Relaxed surfaces of Hf3SnO8 (P-1)

Miller indices refer to the conventional cell with roughly a = 8.5 Å, b = 8.5 Å, c = 9.5 Å, alpha = 111.0°, beta = 108.3°, gamma = 104.6°. A slab's termination, or an adsorbate's site, needn't be the most stable one. Unless it was free, the lattice is the bulk crystal's, which may come from another functional.

A (2-10) slab (30 Hf, 80 O and 10 Sn atoms), relaxed in r2SCAN+rVV10:
120
Lattice="9.4224 0 0 -0.9057 14.2466 0 0 0 25.8987" pbc="T T F"
O 1.57 0.913 7.333
O 1.027 4.609 7.433
O 0.966 8.083 7.392
O 0.629 11.606 7.375
O 3.193 10.045 7.823
O 3.605 3.131 7.866
Hf 1.687 2.829 8.081
O 3.259 13.243 8.112
Hf 1.122 13.416 8.149
Sn 1.505 6.38 8.244
Hf 1.235 9.913 8.185
O 3.578 6.147 8.398
Sn 3.813 11.426 9.094
Hf 4.15 4.263 9.392
Hf 4.92 0.43 9.543
O 7.106 0.732 9.541
O 7.456 4.248 9.558
Hf 4.379 7.711 9.639
O 6.629 8.011 9.581
O 7.08 11.293 9.556
O -0.41 13.477 9.62
O 2.875 0.429 9.681
O 0.507 2.176 9.744
O 0.049 6.44 9.735
O 1.868 11.494 9.7
O 2.21 4.153 9.768
O 2.31 7.795 9.777
O 0.196 9.521 10.033
O 4.932 12.817 9.997
O 4.948 2.456 10.059
O 4.399 9.75 10.142
O 5.334 5.883 10.203
Hf 7.506 6.168 10.198
Hf 7.062 13.154 10.249
Hf 7.963 2.483 10.322
Sn 7.593 9.624 10.507
Sn 1.383 0.583 10.998
Hf 0.995 7.695 11.31
O 4.826 0.408 11.586
Hf 1.148 11.138 11.574
O 8.869 0.668 11.675
Hf 1.622 3.895 11.699
O 3.917 4.256 11.683
O 4.253 7.681 11.661
O 8.353 7.859 11.652
O 9.066 3.629 11.783
O 2.5 2.039 11.904
O 8.558 10.955 11.918
O 3.344 11.544 11.892
O 6.745 2.579 12.003
O 7.054 5.717 12.135
O 1.562 5.909 12.104
O 6.265 9.803 12.066
O 0.963 13.154 12.097
Hf 4.702 2.408 12.22
O 2.02 9.313 12.155
Hf 4.244 9.725 12.246
O 6.483 12.836 12.201
Hf 4.938 5.91 12.443
Sn 4.448 13.045 12.655
Sn 7.69 3.976 13.244
Hf 7.201 11.112 13.455
Hf 8.342 0.367 13.678
O 5.655 4.186 13.698
Hf 7.895 7.296 13.652
O 0.696 7.709 13.743
O 1.753 3.868 13.802
O 5.873 7.218 13.832
O 1.154 11.113 13.795
O 5.084 11.305 13.764
O 6.299 0.197 13.896
O 1.122 0.736 13.995
O 8.795 5.478 14.007
O 3.58 6.067 13.98
O 3.072 13.393 14.116
O 4.175 2.108 14.223
O 3.785 9.162 14.247
O 7.885 9.34 14.237
O 8.221 12.765 14.215
Hf 1.094 13.127 14.2
O 8.218 2.367 14.313
Hf 1.568 5.884 14.324
Hf 1.721 9.327 14.589
Sn 2.239 2.193 14.901
Sn 4.545 7.398 15.392
Hf 5.081 0.292 15.577
Hf 5.076 3.867 15.65
Hf 4.632 10.854 15.7
O 6.804 11.139 15.696
O 8.096 0.319 15.84
O 7.74 7.272 15.757
O 7.207 4.204 15.901
O 2.52 7.501 15.866
O 0.406 9.227 16.121
O 0.506 12.869 16.131
O 3.115 0.599 16.155
O 0.747 2.346 16.218
O 0.848 5.528 16.199
O 2.667 10.582 16.163
O 3.126 3.545 16.279
O 5.059 5.729 16.343
O 5.51 9.011 16.318
Hf 7.759 9.311 16.26
O 4.682 12.774 16.34
O 5.938 2.043 16.358
Hf 8.124 2.346 16.356
Hf 7.989 12.759 16.506
Sn 8.326 5.595 16.804
O 8.56 10.875 17.501
Hf 1.481 7.109 17.714
Sn 1.211 10.642 17.655
Hf 1.594 3.606 17.75
O 8.879 3.779 17.786
Hf 1.029 14.193 17.817
O 8.533 13.891 18.033
O 8.946 6.977 18.076
O 2.087 5.416 18.524
O 1.75 8.939 18.506
O 1.689 12.412 18.466
O 2.052 1.862 18.566

A (010) slab (18 Hf, 48 O and 6 Sn atoms), relaxed in r2SCAN+rVV10:
72
Lattice="8.6728 0 0 -2.7976 8.9975 0 0 0 24.4634" pbc="T T F"
O 4.954 2.613 7.57
O 3.703 0.425 7.714
O 7.648 1.331 7.742
O 6.682 4.938 7.693
O -0.681 7.093 7.651
O 1.099 3.227 7.931
O 1.963 5.824 7.912
O 4.053 7.791 7.939
Sn 2.916 2.285 8.033
Hf 5.927 6.827 7.987
Hf 5.795 0.614 8.103
Hf 0.111 5.141 8.171
O 4.787 5.602 9.127
O 1.732 1.044 9.163
Hf 5.66 3.76 9.186
Hf -0.091 1.952 9.34
Hf -0.061 8.234 9.279
Sn 3.025 6.525 9.418
O 3.595 3.233 9.601
O -2.163 7.677 9.61
O -0.857 3.861 9.664
O 2.085 8.364 9.681
O 6.207 1.696 9.778
O 0.342 6.168 9.903
O 8.261 0.812 11.124
O 2.618 5.341 11.07
O 1.122 3.087 11.206
O 4.094 7.529 11.158
O 5.271 3.918 11.281
O -0.515 8.433 11.351
Hf 6.037 0.47 11.464
Sn 0.151 4.909 11.476
Hf 3.208 3.227 11.592
Hf 6.17 7.698 11.65
O 4.212 1.45 11.727
O -1.601 5.916 11.812
O -0.892 3.642 12.736
O 2.123 8.173 12.652
Hf 3.025 6.392 12.814
Hf 0.112 1.865 12.871
Sn 3.169 0.183 12.987
Hf 5.955 4.621 13
O 1.037 5.656 13.112
O 6.721 1.174 13.183
O 2.198 2.005 13.258
O 3.732 4.28 13.34
O 5.101 6.56 13.306
O -2.096 8.748 13.393
O 0.181 7.921 14.561
O 5.785 3.396 14.686
O 4.176 1.231 14.8
O -1.563 5.726 14.782
O -0.275 1.859 14.862
O 2.685 6.412 14.853
Sn 6.17 7.564 15.045
Hf 3.41 3.14 15.124
Hf 0.583 5.855 15.185
Hf 6.333 1.332 15.278
O 1.588 4.047 15.301
O 4.408 8.487 15.336
Hf 0.411 8.949 16.292
Sn 0.403 2.807 16.431
Hf 6.197 4.477 16.36
O 2.221 1.865 16.533
O 5.142 6.298 16.525
Hf 3.268 7.262 16.477
O -1.441 8.265 16.551
O 4.345 3.761 16.722
O -0.384 4.667 16.75
O 5.311 0.154 16.771
O 1.203 6.997 16.813
O 7.039 2.479 16.893
